Relaxed structures from a DFT study of a vacancy of Be next to interstitial H in BeO (P63mc)

They can include metastable forms and reference structures, such as a clean host or a free molecule. Learned potentials proposed many of the starting structures, and made any amorphous part.

A periodic cell (Be149HO150, charge +1, net moment 2 μB), relaxed in HSE06:
300
Lattice="13.4213 0 0 -6.7107 11.6232 0 0 0 13.0724" pbc="T T T"
Be -0.008 1.464 0.028
Be 2.695 1.549 0.016
Be 5.372 1.551 0.002
Be 8.047 1.551 0.002
Be 10.719 1.554 0.012
Be -1.424 3.919 0.023
Be 1.415 3.925 0.028
Be 4.044 3.882 0.004
Be 6.711 3.877 0.001
Be 9.379 3.877 0.001
Be -2.694 6.21 0.002
Be -0.008 6.21 0.008
Be 2.696 6.215 0.006
Be 5.373 6.202 0.002
Be 8.051 6.199 0.001
Be -4.027 8.52 0.002
Be -1.344 8.527 0.002
Be 1.34 8.528 0.002
Be 4.026 8.523 0.002
Be 6.71 8.518 0.002
Be -5.365 10.828 0.009
Be -2.681 10.847 0.003
Be -0.002 10.85 0.002
Be 2.678 10.849 0.003
Be 5.36 10.83 0.008
O 10.734 1.55 1.65
O 2.683 1.551 1.648
O 5.367 1.551 1.646
O 8.05 1.55 1.647
O 1.342 3.877 1.65
O 4.024 3.875 1.645
O 6.708 3.875 1.646
O 9.392 3.875 1.648
O -2.686 6.201 1.648
O -0.001 6.201 1.648
O 2.683 6.2 1.646
O 5.367 6.2 1.646
O 8.052 6.2 1.647
O -4.027 8.525 1.646
O -1.343 8.525 1.647
O 1.341 8.525 1.646
O 4.025 8.524 1.645
O 6.71 8.524 1.645
O -5.369 10.849 1.646
O -2.686 10.849 1.646
O -0.002 10.849 1.646
O 2.682 10.848 1.646
O 5.366 10.848 1.646
O -0.002 1.546 1.651
O -1.348 3.877 1.656
Be 1.353 0.767 2.189
Be 4.033 0.772 2.182
Be 6.71 0.774 2.181
Be 9.386 0.772 2.182
Be 12.063 0.767 2.19
Be -0.006 3.102 2.198
Be 2.697 3.095 2.189
Be 5.372 3.099 2.181
Be 8.048 3.1 2.182
Be 10.721 3.096 2.19
Be -1.346 5.439 2.189
Be 1.341 5.442 2.189
Be 4.029 5.427 2.182
Be 6.711 5.425 2.181
Be 9.391 5.426 2.183
Be 5.368 7.749 2.18
Be 8.052 7.748 2.181
Be -2.686 7.751 2.182
Be -0.001 7.756 2.182
Be 2.683 7.754 2.181
Be -4.023 10.07 2.182
Be -1.342 10.074 2.181
Be 1.339 10.074 2.18
Be 4.02 10.071 2.181
Be 6.709 10.069 2.182
O 1.342 0.774 3.825
O 4.026 0.775 3.824
O 6.709 0.775 3.825
O 9.393 0.775 3.825
O 12.078 0.775 3.826
O 0 3.099 3.826
O 2.684 3.1 3.825
O 5.368 3.1 3.824
O 8.052 3.1 3.826
O 10.736 3.1 3.827
O -1.343 5.425 3.827
O 1.341 5.425 3.826
O 4.026 5.425 3.824
O 6.71 5.424 3.825
O 9.395 5.424 3.827
O -2.685 7.748 3.826
O -0.001 7.749 3.825
O 2.683 7.749 3.824
O 5.368 7.749 3.824
O 8.053 7.749 3.825
O -4.026 10.073 3.824
O -1.343 10.073 3.825
O 1.341 10.074 3.825
O 4.025 10.073 3.824
O 6.71 10.073 3.823
Be -0.002 1.547 4.357
Be 2.689 1.548 4.355
Be 10.73 1.55 4.358
Be 5.37 1.55 4.358
Be 8.05 1.55 4.359
Be -1.348 3.877 4.361
Be 1.344 3.877 4.358
Be 4.031 3.877 4.357
Be 6.711 3.875 4.359
Be 9.391 3.876 4.361
Be -2.688 6.201 4.361
Be -0.003 6.203 4.36
Be 2.688 6.203 4.357
Be 5.371 6.2 4.357
Be 8.052 6.199 4.359
Be -4.027 8.521 4.358
Be -1.343 8.524 4.359
Be 1.341 8.525 4.358
Be 4.026 8.523 4.357
Be 6.711 8.521 4.357
Be -5.368 10.842 4.355
Be -2.683 10.847 4.357
Be -0.001 10.849 4.358
Be 2.681 10.848 4.358
Be 5.366 10.843 4.355
O 0 1.549 6.003
O 2.686 1.549 5.999
O 8.052 1.55 6.004
O 10.734 1.55 6.001
O 5.368 1.55 6.004
O -1.341 3.873 6.005
O 1.343 3.874 6.005
O 4.028 3.875 6.002
O 6.711 3.874 6.004
O 9.396 3.874 6.006
O -2.683 6.197 6.007
O -0.001 6.199 6.003
O 2.686 6.201 6.001
O 5.369 6.199 6.003
O 8.054 6.198 6.005
O -4.026 8.522 6.004
O -1.342 8.523 6.005
O 1.342 8.524 6.004
O 4.026 8.523 6.002
O 6.711 8.523 6.003
O -5.368 10.845 6
O -2.684 10.848 6.004
O -0.001 10.848 6.004
O 2.683 10.848 6.003
O 5.367 10.845 5.999
Be 1.349 0.768 6.515
Be 4.031 0.772 6.532
Be 6.711 0.774 6.535
Be 9.39 0.774 6.534
Be 12.069 0.768 6.516
Be -0.003 3.102 6.52
Be 2.693 3.098 6.521
Be 5.372 3.1 6.534
Be 8.053 3.099 6.537
Be 10.735 3.1 6.538
Be -1.343 5.424 6.54
Be 1.343 5.434 6.523
Be 4.03 5.426 6.532
Be 6.712 5.424 6.536
Be 9.395 5.423 6.539
Be -2.683 7.747 6.537
Be 5.369 7.748 6.534
Be 8.054 7.746 6.535
Be -0.001 7.751 6.535
Be 2.684 7.752 6.532
Be -4.023 10.069 6.532
Be -1.341 10.073 6.535
Be 1.34 10.074 6.534
Be 4.022 10.071 6.531
Be 6.71 10.069 6.529
O 1.347 0.771 8.168
O 4.025 0.775 8.183
O 6.709 0.775 8.182
O 9.393 0.774 8.183
O 12.073 0.77 8.165
O 0.01 3.093 8.188
O 2.689 3.098 8.175
O 5.369 3.1 8.183
O 8.054 3.099 8.184
O 10.741 3.095 8.186
O -1.336 5.419 8.187
O 1.346 5.428 8.172
O 4.027 5.424 8.182
O 6.712 5.424 8.183
O 9.398 5.422 8.185
O -2.683 7.746 8.184
O 0 7.748 8.183
O 5.369 7.749 8.182
O 8.053 7.748 8.183
O 2.685 7.751 8.181
O -4.026 10.072 8.182
O -1.343 10.073 8.183
O 1.341 10.074 8.182
O 4.025 10.073 8.18
O 6.71 10.074 8.18
Be -0.004 1.541 8.61
Be 1.357 3.884 8.633
Be 2.69 1.547 8.7
Be 5.372 1.55 8.711
Be 8.05 1.551 8.713
Be 10.729 1.55 8.709
Be -1.343 3.868 8.743
Be 4.035 3.878 8.707
Be 6.714 3.876 8.713
Be 9.397 3.873 8.719
Be -2.682 6.195 8.718
Be -0.003 6.203 8.71
Be 2.691 6.207 8.704
Be 5.373 6.2 8.712
Be 8.055 6.197 8.714
Be -4.025 8.518 8.711
Be -1.343 8.524 8.713
Be 1.341 8.526 8.712
Be 4.027 8.523 8.709
Be 6.712 8.519 8.711
Be -5.366 10.839 8.697
Be -2.682 10.846 8.711
Be -0.001 10.849 8.713
Be 2.68 10.848 8.712
Be 5.363 10.84 8.699
O -0.009 1.344 10.293
O 1.367 3.911 10.333
O 10.731 1.545 10.363
O 2.681 1.553 10.363
O 5.366 1.552 10.361
O 8.049 1.55 10.361
O -1.356 3.88 10.367
O 4.015 3.874 10.362
O 6.708 3.875 10.361
O 9.396 3.871 10.365
O -2.682 6.199 10.364
O 0.005 6.202 10.364
O 2.689 6.207 10.359
O 5.368 6.199 10.361
O 8.054 6.199 10.362
O -4.027 8.524 10.361
O -1.343 8.525 10.362
O 1.342 8.525 10.362
O 4.028 8.526 10.359
O 6.711 8.525 10.361
O -0.002 10.85 10.361
O 2.681 10.849 10.362
O 5.365 10.845 10.357
O -5.372 10.851 10.358
O -2.686 10.85 10.362
H 0.457 3.603 10.539
Be 1.417 0.74 10.929
Be 11.995 0.742 10.922
Be 4.043 0.77 10.894
Be 6.71 0.775 10.893
Be 9.379 0.776 10.894
Be 2.717 3.078 10.909
Be 5.375 3.101 10.892
Be 8.054 3.101 10.893
Be 10.76 3.106 10.893
Be -1.339 5.406 10.895
Be 4.033 5.43 10.894
Be 6.713 5.424 10.893
Be 9.397 5.421 10.892
Be 1.351 5.499 10.903
Be -2.682 7.746 10.894
Be 5.369 7.748 10.893
Be 8.054 7.745 10.894
Be -0.005 7.758 10.893
Be 2.686 7.761 10.892
Be -4.011 10.061 10.896
Be -1.34 10.073 10.894
Be 1.337 10.075 10.893
Be 4.009 10.064 10.894
Be 6.707 10.062 10.896
O 1.342 0.775 12.543
O 4.022 0.778 12.54
O 6.708 0.776 12.54
O 9.392 0.776 12.541
O 12.072 0.772 12.542
O 2.681 3.103 12.538
O 5.366 3.101 12.538
O 8.048 3.099 12.541
O 10.73 3.1 12.548
O -1.346 5.428 12.548
O 1.345 5.429 12.536
O 4.026 5.426 12.54
O 6.71 5.425 12.54
O 9.394 5.425 12.542
O -0.001 7.749 12.541
O 5.368 7.75 12.539
O 8.052 7.75 12.54
O -2.686 7.752 12.54
O 2.684 7.752 12.538
O -4.027 10.074 12.538
O -1.344 10.075 12.54
O 1.34 10.075 12.54
O 4.023 10.073 12.538
O 6.709 10.075 12.54
O -0.01 3.1 12.758

A periodic cell (Be149HO150, net moment 1 μB), relaxed in HSE06:
300
Lattice="13.4213 0 0 -6.7107 11.6232 0 0 0 13.0724" pbc="T T T"
Be 4.025 3.874 -0.001
Be 6.71 3.872 -0.001
Be 9.395 3.874 -0.001
Be -2.681 6.199 -0.001
Be -0.001 6.198 -0.001
Be 2.68 6.199 -0.001
Be 5.362 6.188 0.001
Be 8.058 6.188 0.001
Be 6.71 8.442 0.023
Be -4.016 8.53 0.002
Be -1.34 8.524 0
Be 1.338 8.524 0
Be 4.015 8.53 0.003
Be -0.001 10.849 0.001
Be -5.293 10.895 0.005
Be 5.292 10.895 0.005
O -0.001 1.551 1.648
O 2.685 1.552 1.647
O 5.368 1.552 1.647
O 8.051 1.552 1.647
O 10.735 1.552 1.647
O -1.343 3.875 1.647
O 1.341 3.875 1.647
O 4.026 3.876 1.646
O 6.71 3.876 1.646
O 9.394 3.876 1.646
O -2.685 6.199 1.646
O -0.001 6.199 1.647
O 2.683 6.199 1.646
O 5.367 6.201 1.645
O 8.053 6.201 1.645
O -4.026 8.523 1.648
O -1.342 8.524 1.647
O 1.341 8.524 1.647
O 4.025 8.523 1.648
O -2.683 10.849 1.648
O -0.001 10.85 1.648
O 2.681 10.849 1.648
O 6.71 8.52 1.65
O -5.365 10.85 1.651
O 5.364 10.85 1.651
Be 1.342 0.788 2.183
Be 4.027 0.777 2.18
Be 6.71 0.776 2.18
Be 9.392 0.777 2.18
Be 12.078 0.788 2.184
Be -0.001 3.102 2.179
Be 2.684 3.101 2.179
Be 5.368 3.1 2.179
Be 8.052 3.1 2.179
Be 10.736 3.101 2.179
Be -1.342 5.423 2.179
Be 1.34 5.423 2.179
Be 4.023 5.422 2.18
Be 6.71 5.422 2.18
Be 9.397 5.422 2.18
Be -2.68 7.747 2.18
Be -0.001 7.748 2.18
Be 2.679 7.747 2.18
Be 5.355 7.744 2.187
Be 8.064 7.744 2.187
Be -4.016 10.071 2.185
Be -1.34 10.074 2.181
Be 1.339 10.074 2.181
Be 4.015 10.071 2.185
Be 6.71 10.079 2.194
O 1.342 0.775 3.825
O 4.026 0.775 3.825
O 6.71 0.776 3.826
O 9.394 0.776 3.825
O 12.078 0.775 3.825
O -0.001 3.1 3.825
O 2.684 3.1 3.825
O 5.368 3.1 3.825
O 8.052 3.1 3.825
O 10.736 3.1 3.825
O -1.343 5.424 3.825
O 1.341 5.424 3.825
O 4.026 5.424 3.824
O 6.71 5.424 3.824
O 9.394 5.424 3.824
O -2.684 7.748 3.824
O -0.001 7.748 3.825
O 2.683 7.748 3.824
O 5.368 7.749 3.826
O 8.052 7.749 3.826
O -4.027 10.074 3.825
O -1.343 10.073 3.826
O 1.341 10.073 3.826
O 4.025 10.074 3.825
O 6.71 10.074 3.825
Be 5.368 1.55 4.359
Be 8.052 1.55 4.359
Be -0.001 1.551 4.362
Be 2.685 1.55 4.361
Be 10.735 1.55 4.361
Be -1.343 3.874 4.359
Be 1.341 3.874 4.359
Be 4.025 3.873 4.359
Be 6.71 3.873 4.358
Be 9.395 3.873 4.359
Be -2.684 6.198 4.358
Be -0.001 6.198 4.358
Be 2.682 6.198 4.358
Be 5.367 6.196 4.358
Be 8.053 6.196 4.358
Be -4.024 8.524 4.36
Be -1.342 8.524 4.359
Be 1.34 8.524 4.359
Be 4.022 8.525 4.36
Be 6.71 8.524 4.363
Be -2.683 10.85 4.361
Be -0.001 10.849 4.359
Be 2.681 10.85 4.361
Be -5.367 10.851 4.364
Be 5.366 10.851 4.364
O -0.001 1.549 6.003
O 2.684 1.549 6.003
O 10.736 1.549 6.004
O 5.368 1.55 6.004
O 8.052 1.55 6.004
O -1.343 3.874 6.004
O 1.341 3.874 6.004
O 4.026 3.874 6.003
O 6.71 3.874 6.003
O 9.394 3.874 6.003
O -2.685 6.198 6.003
O -0.001 6.198 6.003
O 2.683 6.198 6.003
O 5.367 6.197 6.001
O 8.052 6.197 6.001
O -4.026 8.522 6.001
O -1.342 8.523 6.003
O 1.341 8.523 6.003
O 4.024 8.522 6.001
O 6.71 8.524 6.005
O -5.369 10.848 6.003
O -2.684 10.849 6.003
O -0.001 10.849 6.003
O 2.683 10.849 6.003
O 5.368 10.848 6.004
Be 1.341 0.774 6.545
Be 4.025 0.774 6.54
Be 6.71 0.775 6.538
Be 9.395 0.774 6.54
Be 12.079 0.774 6.545
Be -0.001 3.097 6.54
Be 2.683 3.097 6.538
Be 5.367 3.098 6.537
Be 8.053 3.098 6.537
Be 10.737 3.097 6.538
Be -1.342 5.422 6.537
Be 1.341 5.422 6.537
Be 4.024 5.422 6.535
Be 6.71 5.422 6.534
Be 9.396 5.422 6.535
Be -2.683 7.748 6.536
Be -0.001 7.748 6.536
Be 2.682 7.748 6.536
Be 5.363 7.747 6.527
Be 8.057 7.747 6.527
Be -4.027 10.075 6.542
Be -1.343 10.074 6.538
Be 1.341 10.074 6.538
Be 4.026 10.075 6.542
Be 6.71 10.082 6.548
O 1.341 0.777 8.18
O 4.027 0.774 8.183
O 6.71 0.775 8.182
O 9.393 0.774 8.183
O 12.078 0.778 8.18
O -0.001 3.1 8.183
O 2.684 3.101 8.182
O 5.368 3.1 8.182
O 8.052 3.1 8.182
O 10.736 3.101 8.182
O -1.343 5.423 8.182
O 1.341 5.423 8.182
O 4.026 5.424 8.182
O 6.71 5.425 8.182
O 9.394 5.424 8.182
O -2.683 7.746 8.181
O -0.001 7.747 8.181
O 2.681 7.746 8.181
O 5.365 7.745 8.174
O 8.055 7.745 8.174
O -4.02 10.067 8.177
O -1.34 10.072 8.18
O 1.339 10.072 8.18
O 4.018 10.067 8.177
O 6.71 10.068 8.19
Be 6.71 8.522 8.64
Be -0.001 1.542 8.721
Be 2.68 1.547 8.722
Be 5.367 1.548 8.716
Be 8.053 1.548 8.716
Be 10.74 1.547 8.722
Be -1.342 3.871 8.716
Be 1.34 3.871 8.715
Be 4.024 3.872 8.714
Be 6.71 3.873 8.714
Be 9.396 3.872 8.714
Be -2.682 6.198 8.714
Be -0.001 6.197 8.714
Be 2.681 6.198 8.714
Be 5.365 6.196 8.708
Be 8.055 6.196 8.708
Be -4.021 8.529 8.711
Be -1.341 8.524 8.713
Be 1.34 8.524 8.713
Be 4.02 8.529 8.711
Be -2.685 10.847 8.719
Be -0.001 10.848 8.715
Be 2.683 10.847 8.719
Be -5.366 10.849 8.765
Be 5.364 10.849 8.765
O 6.71 8.487 10.336
O -0.001 1.546 10.362
O 2.693 1.564 10.363
O 5.371 1.555 10.361
O 8.049 1.555 10.361
O 10.727 1.564 10.363
O -1.342 3.875 10.362
O 1.341 3.875 10.362
O 4.028 3.88 10.361
O 6.71 3.88 10.361
O 9.392 3.88 10.361
O -2.684 6.199 10.362
O -0.001 6.198 10.361
O 2.682 6.199 10.362
O 5.368 6.206 10.361
O 8.052 6.206 10.361
O -4.02 8.52 10.361
O -1.339 8.522 10.361
O 1.338 8.522 10.361
O 4.019 8.52 10.361
O -2.658 10.848 10.362
O -0.001 10.849 10.361
O 2.657 10.848 10.362
O -5.28 10.877 10.351
O 5.279 10.877 10.351
H 6.71 9.454 10.529
Be 1.338 0.735 10.876
Be 12.082 0.735 10.876
Be 4.024 0.775 10.887
Be 6.71 0.776 10.891
Be 9.396 0.775 10.887
Be -0.001 3.086 10.889
Be 2.683 3.097 10.89
Be 5.367 3.1 10.891
Be 8.053 3.1 10.891
Be 10.737 3.097 10.89
Be -1.341 5.42 10.892
Be 1.339 5.42 10.892
Be 4.021 5.422 10.89
Be 6.71 5.424 10.892
Be 9.399 5.422 10.89
Be -0.001 7.747 10.892
Be 5.321 7.738 10.898
Be 8.098 7.738 10.898
Be -2.677 7.75 10.891
Be 2.676 7.75 10.891
Be -4.034 10.096 10.879
Be -1.338 10.075 10.892
Be 1.336 10.075 10.892
Be 4.033 10.096 10.879
O 1.347 0.781 12.546
O 4.028 0.777 12.542
O 6.71 0.776 12.541
O 9.392 0.777 12.541
O 12.073 0.781 12.546
O -0.001 3.099 12.541
O 2.685 3.105 12.541
O 5.368 3.102 12.54
O 8.052 3.102 12.54
O 10.735 3.105 12.541
O -1.342 5.425 12.54
O 1.341 5.425 12.54
O 4.025 5.426 12.539
O 6.71 5.427 12.54
O 9.394 5.426 12.539
O -2.684 7.749 12.541
O -0.001 7.747 12.541
O 2.683 7.749 12.541
O 5.367 7.75 12.537
O 8.053 7.75 12.537
O -4.016 10.075 12.548
O -1.338 10.072 12.543
O 1.336 10.072 12.543
O 4.014 10.075 12.548
O 6.71 10.08 12.762
Be -0.001 1.551 13.068
Be 2.689 1.559 13.067
Be 5.369 1.551 13.071
Be 8.051 1.551 13.071
Be 10.731 1.559 13.067
Be -1.342 3.874 13.071
Be 1.34 3.874 13.071
Be -2.671 10.851 13.071
Be 2.67 10.851 13.071

A periodic cell (Be149HO150, charge -1), relaxed in HSE06:
300
Lattice="13.4213 0 0 -6.7107 11.6232 0 0 0 13.0724" pbc="T T T"
Be 4.023 3.872 -0.001
Be 6.71 3.874 0
Be 9.397 3.872 -0.001
Be -2.684 6.2 -0.001
Be -0.001 6.197 -0.001
Be 2.683 6.2 -0.001
Be 5.367 6.203 0.004
Be 8.053 6.203 0.004
Be -4.03 8.535 -0.001
Be -1.343 8.524 -0.001
Be 1.342 8.524 -0.001
Be 4.028 8.535 0
Be 6.71 8.555 0.017
Be -0.001 10.847 0
O -0.001 1.548 1.647
O 2.686 1.552 1.647
O 5.369 1.55 1.647
O 8.051 1.55 1.647
O 10.734 1.552 1.647
O -1.343 3.874 1.646
O 1.341 3.874 1.646
O 4.026 3.874 1.648
O 6.71 3.873 1.648
O 9.394 3.874 1.648
O -2.684 6.197 1.648
O -0.001 6.198 1.647
O 2.683 6.197 1.648
O -1.342 8.522 1.648
O 1.341 8.522 1.648
O -2.68 10.848 1.649
O -0.001 10.849 1.649
O 2.679 10.848 1.649
O 5.366 6.193 1.651
O 8.054 6.193 1.651
O -4.027 8.521 1.652
O 4.025 8.521 1.652
O 6.71 8.498 1.68
O -5.354 10.854 1.67
O 5.353 10.854 1.67
Be 1.342 0.768 2.175
Be 4.023 0.773 2.175
Be 6.71 0.775 2.177
Be 9.397 0.773 2.175
Be 12.078 0.768 2.175
Be -0.001 3.092 2.174
Be 2.683 3.095 2.175
Be 5.367 3.098 2.178
Be 8.053 3.098 2.178
Be 10.737 3.095 2.175
Be -1.343 5.421 2.177
Be 1.341 5.421 2.177
Be 4.025 5.422 2.179
Be 6.71 5.423 2.18
Be 9.395 5.422 2.179
Be -2.687 7.75 2.178
Be -0.001 7.748 2.178
Be 2.686 7.75 2.178
Be 5.369 7.747 2.186
Be 8.051 7.747 2.186
Be -4.031 10.078 2.178
Be -1.344 10.074 2.177
Be 1.343 10.074 2.177
Be 4.029 10.078 2.178
Be 6.71 10.075 2.154
O 1.343 0.778 3.828
O 4.027 0.775 3.824
O 6.71 0.775 3.825
O 9.393 0.775 3.824
O 12.077 0.778 3.828
O -0.001 3.101 3.824
O 2.684 3.101 3.825
O 5.368 3.1 3.826
O 8.052 3.1 3.826
O 10.736 3.101 3.825
O -1.342 5.424 3.825
O 1.341 5.424 3.825
O 4.025 5.423 3.827
O 6.71 5.423 3.828
O 9.395 5.423 3.827
O -2.683 7.747 3.826
O -0.001 7.747 3.826
O 2.681 7.747 3.826
O 5.364 7.745 3.834
O 8.056 7.745 3.834
O -4.022 10.071 3.83
O -1.341 10.072 3.825
O 1.34 10.072 3.825
O 4.021 10.071 3.83
O 6.71 10.072 3.826
Be -0.001 1.549 4.356
Be 2.682 1.548 4.357
Be 5.367 1.549 4.358
Be 8.053 1.549 4.358
Be 10.738 1.548 4.357
Be -1.342 3.872 4.357
Be 1.341 3.872 4.357
Be 4.024 3.873 4.358
Be 6.71 3.874 4.358
Be 9.396 3.873 4.358
Be -2.684 6.199 4.358
Be -0.001 6.198 4.357
Be 2.683 6.199 4.358
Be 5.367 6.199 4.36
Be 8.053 6.199 4.36
Be -4.025 8.525 4.359
Be -1.343 8.524 4.357
Be 1.341 8.524 4.357
Be 4.024 8.525 4.359
Be 6.71 8.529 4.356
Be -5.372 10.848 4.354
Be -2.686 10.848 4.358
Be -0.001 10.848 4.357
Be 2.684 10.848 4.358
Be 5.37 10.848 4.354
O -0.001 1.554 5.998
O 2.687 1.552 6.001
O 5.369 1.551 6.004
O 8.051 1.551 6.004
O 10.733 1.552 6.001
O -1.343 3.875 6.003
O 1.342 3.875 6.003
O 4.027 3.875 6.004
O 6.71 3.875 6.005
O 9.393 3.875 6.004
O -2.685 6.198 6.004
O -0.001 6.199 6.004
O 2.683 6.198 6.004
O 5.368 6.197 6.006
O 8.052 6.197 6.006
O -4.025 8.521 6.002
O -1.342 8.523 6.003
O 1.341 8.523 6.003
O 4.023 8.521 6.002
O 6.71 8.524 6.005
O -5.368 10.85 6
O -0.001 10.849 6.003
O 5.366 10.85 6
O -2.681 10.85 6.001
O 2.68 10.85 6.001
Be 1.341 0.776 6.539
Be 4.024 0.775 6.54
Be 6.71 0.775 6.538
Be 9.396 0.775 6.54
Be 12.079 0.776 6.539
Be -0.001 3.096 6.539
Be 2.683 3.098 6.539
Be 5.367 3.099 6.538
Be 8.053 3.099 6.538
Be 10.737 3.098 6.539
Be -1.343 5.423 6.538
Be 1.341 5.423 6.538
Be 4.025 5.424 6.538
Be 6.71 5.425 6.538
Be 9.395 5.424 6.538
Be -2.685 7.75 6.538
Be -0.001 7.749 6.537
Be 2.684 7.75 6.538
Be 5.366 7.752 6.532
Be 8.054 7.752 6.532
Be -4.027 10.076 6.538
Be -1.344 10.075 6.538
Be 1.342 10.075 6.538
Be 4.026 10.076 6.538
Be 6.71 10.084 6.546
O 1.343 0.788 8.166
O 4.027 0.776 8.182
O 6.71 0.776 8.182
O 9.393 0.776 8.182
O 12.077 0.788 8.166
O -0.001 3.105 8.181
O 2.686 3.105 8.181
O 5.369 3.102 8.183
O 8.051 3.102 8.183
O 10.734 3.105 8.181
O -1.343 5.425 8.183
O 1.342 5.425 8.183
O 4.027 5.427 8.184
O 6.71 5.427 8.185
O 9.393 5.427 8.184
O -2.682 7.747 8.182
O -0.001 7.747 8.182
O 2.681 7.747 8.182
O 5.368 7.751 8.179
O 8.052 7.751 8.179
O -4.013 10.066 8.166
O -1.339 10.072 8.18
O 1.337 10.072 8.18
O 4.012 10.066 8.166
O 6.71 10.077 8.182
Be -0.001 1.542 8.719
Be 2.677 1.547 8.724
Be 5.366 1.549 8.718
Be 8.054 1.549 8.718
Be 10.743 1.547 8.724
Be -1.342 3.872 8.717
Be 1.34 3.872 8.717
Be 4.024 3.875 8.717
Be 6.71 3.876 8.717
Be 9.396 3.875 8.717
Be -2.684 6.201 8.717
Be -0.001 6.198 8.716
Be 2.682 6.201 8.717
Be 5.367 6.205 8.715
Be 8.053 6.205 8.715
Be -4.025 8.534 8.716
Be -1.342 8.525 8.716
Be 1.341 8.525 8.716
Be 4.023 8.534 8.716
Be 6.71 8.545 8.668
Be -2.688 10.846 8.722
Be -0.001 10.847 8.717
Be 2.686 10.846 8.722
Be -5.36 10.858 8.758
Be 5.359 10.858 8.758
O 6.71 8.494 10.347
O -5.25 10.898 10.312
O 5.248 10.898 10.312
O -0.001 1.548 10.354
O 2.698 1.573 10.361
O 5.373 1.556 10.361
O 8.047 1.556 10.361
O 10.722 1.573 10.361
O -1.342 3.876 10.361
O 1.341 3.876 10.361
O 4.03 3.883 10.362
O 6.71 3.881 10.363
O 9.39 3.883 10.362
O -2.684 6.199 10.363
O -0.001 6.198 10.362
O 2.682 6.199 10.363
O 5.369 6.207 10.364
O 8.051 6.207 10.364
O -4.021 8.519 10.36
O -1.339 8.521 10.361
O 1.337 8.521 10.361
O 4.019 8.519 10.36
O -2.651 10.849 10.361
O -0.001 10.849 10.362
O 2.649 10.849 10.361
H 6.71 9.433 10.666
Be 1.334 0.722 10.879
Be 12.085 0.722 10.879
Be 4.02 0.774 10.887
Be 6.71 0.775 10.892
Be 9.399 0.774 10.887
Be -0.001 3.08 10.89
Be 2.683 3.096 10.893
Be 5.367 3.101 10.893
Be 8.053 3.101 10.893
Be 10.737 3.096 10.893
Be -1.342 5.42 10.894
Be 1.34 5.42 10.894
Be 4.024 5.425 10.895
Be 6.71 5.429 10.898
Be 9.396 5.425 10.895
Be -0.001 7.748 10.894
Be 5.329 7.746 10.917
Be 8.091 7.746 10.917
Be -2.683 7.754 10.894
Be 2.681 7.754 10.894
Be -4.046 10.103 10.884
Be -1.34 10.076 10.895
Be 1.338 10.076 10.895
Be 4.045 10.103 10.884
O 1.342 0.772 12.541
O 4.027 0.774 12.54
O 6.71 0.775 12.541
O 9.393 0.774 12.54
O 12.078 0.772 12.541
O -0.001 3.097 12.539
O 2.684 3.101 12.542
O 5.368 3.1 12.541
O 8.052 3.1 12.541
O 10.736 3.101 12.542
O -1.342 5.423 12.541
O 1.341 5.423 12.541
O 4.025 5.424 12.542
O 6.71 5.424 12.543
O 9.395 5.424 12.542
O -2.682 7.747 12.542
O -0.001 7.746 12.542
O 2.681 7.747 12.542
O 5.363 7.743 12.545
O 8.057 7.743 12.545
O -4.018 10.069 12.544
O -1.339 10.071 12.544
O 1.337 10.071 12.544
O 4.017 10.069 12.544
O 6.71 10.05 12.68
Be -5.405 10.823 13.046
Be 5.404 10.823 13.046
Be -0.001 1.531 13.06
Be 2.672 1.538 13.064
Be 5.364 1.547 13.069
Be 8.056 1.547 13.069
Be 10.747 1.538 13.064
Be -1.341 3.868 13.069
Be 1.339 3.868 13.069
Be -2.694 10.845 13.068
Be 2.692 10.845 13.068
